Relaxed surfaces of InAsTe (Pnma)

Miller indices refer to the conventional cell with roughly a = 7.8 Å, b = 4.1 Å, c = 11.7 Å. A slab's termination, or an adsorbate's site, needn't be the most stable one. Unless it was free, the lattice is the bulk crystal's, which may come from another functional.

A (001) slab (4 As, 4 In and 4 Te atoms), relaxed in r2SCAN+rVV10:
12
Lattice="4.0854 0 0 0 7.7312 0 0 0 23.8679" pbc="T T F"
Te 1.021 0.305 7.188
As 3.064 3.829 8.243
In 3.064 6.432 8.263
In 1.021 1.298 9.918
As 1.021 3.909 9.871
Te 3.064 7.42 11.008
Te 3.064 3.554 12.86
In 1.021 5.164 13.95
As 1.021 0.043 13.997
In 3.064 2.567 15.605
As 3.064 7.695 15.625
Te 1.021 4.171 16.679
